Relaxed structures from a DFT study of the aqueous cleavage of the Si-Si bond of SiH(OH)-SiH2 in the ring SiH(OH)(SiH2)3 (a cluster model of amorphous silicon) by HF2⁻; 3 further explicit waters

They can include metastable forms and fragments. Learned potentials proposed many of the starting structures.

The reactants' complex (2 F, 15 H, 4 O and 4 Si atoms, charge -1, singlet), relaxed in B3LYP-D4 in a continuum of water:
25
pbc="F F F"
O 1.422 0.523 0.144
Si 1.264 -1.102 0.421
Si 0.946 -1.991 2.589
Si -0.164 -3.793 1.529
Si -0.637 -2.33 -0.27
F -2.553 1.378 -0.455
F -1.677 0.869 -2.503
O -0.423 2.25 0.905
O 0.568 4.012 -1.019
O 0.897 1.645 -2.398
H 0.71 1.142 0.499
H 2.468 -1.744 -0.176
H -0.049 -1.194 3.36
H 2.12 -2.267 3.46
H 0.781 -4.875 1.143
H -1.322 -4.39 2.244
H -1.899 -1.601 0.031
H -0.711 -2.873 -1.653
H -2.123 1.115 -1.485
H -0.038 1.346 -2.496
H -1.246 1.924 0.466
H 0.689 3.231 -1.617
H -0.105 4.559 -1.451
H 1.204 1.183 -1.589
H -0.121 2.985 0.322

The products' complex (2 F, 15 H, 4 O and 4 Si atoms, charge -1, singlet), relaxed in B3LYP-D4 in a continuum of water:
25
pbc="F F F"
O -0.485 2.046 -0.136
Si 0.603 1.668 1.113
Si 1.605 -0.464 1.085
Si 1.336 -1.352 -1.074
Si 1.996 0.2 -2.707
F -0.775 1.097 2.065
F 1.954 2.25 0.149
O -1.852 -1.254 2.838
O -2.397 0.386 -1.15
O -2.824 -1.97 0.292
H -3.208 0.915 -1.166
H 0.863 2.713 2.138
H 3.076 -0.376 1.321
H 1.07 -1.446 2.073
H -0.088 -1.711 -1.318
H 2.138 -2.596 -1.264
H 1.077 1.368 -2.737
H 3.374 0.693 -2.441
H -0.04 2.415 -0.914
H -1.43 -0.402 2.588
H -1.108 -1.83 3.073
H -1.715 0.981 -0.749
H 1.99 -0.418 -4.062
H -2.494 -1.769 1.194
H -2.666 -1.142 -0.214

An intermediate (2 F, 15 H, 4 O and 4 Si atoms, charge -1, singlet), relaxed in B3LYP-D4 in a continuum of water:
25
pbc="F F F"
O -0.283 1.027 0.878
Si -0.049 0.551 -0.748
Si 0.955 2.699 -1.622
Si 2.019 1.403 -3.284
Si 1.933 -0.329 -1.7
F -0.701 -1.056 -0.25
F -0.433 -1.577 3.947
O -1.844 -0.076 2.745
O 0.695 -2.598 1.582
O -3.144 -1.525 0.838
H 0.008 1.931 1.062
H -1.18 0.704 -1.712
H 2.055 3.407 -0.884
H 0.101 3.802 -2.175
H 1.158 1.114 -4.466
H 3.367 1.787 -3.787
H 2.036 -1.767 -2.092
H 3.056 -0.065 -0.748
H -1.065 -0.912 3.432
H -1.256 0.378 2.078
H -2.443 -0.629 2.181
H 0.209 -2.056 0.93
H 0.355 -2.294 2.446
H -3.242 -2.472 1.021
H -2.307 -1.449 0.328

An intermediate (2 F, 15 H, 4 O and 4 Si atoms, charge -1, singlet), relaxed in B3LYP-D4 in a continuum of water:
25
pbc="F F F"
O 0.405 -1.801 -0.561
Si -1.198 -1.642 -0.24
Si -1.54 -1.186 2.03
Si -0.776 0.969 2.583
Si -1.204 2.409 0.751
F -1.915 -3.074 -0.605
F 1.28 1.119 -3.218
O 1.22 -1.552 -3.051
O 2.386 -0.207 0.509
O 1.542 1.868 -0.993
H 1.684 -0.843 0.238
H -1.818 -0.69 -1.196
H -3.017 -1.279 2.23
H -0.926 -2.308 2.8
H -1.352 1.245 3.942
H 0.691 0.801 2.848
H -2.665 2.019 0.576
H -1.431 3.701 1.525
H 0.707 -1.747 -1.52
H 0.58 -1.901 -3.691
H 1.226 -0.575 -3.193
H 2.186 0.007 1.434
H 1.905 1.123 -0.435
H 0.645 2.081 -0.574
H 1.387 1.464 -2.192
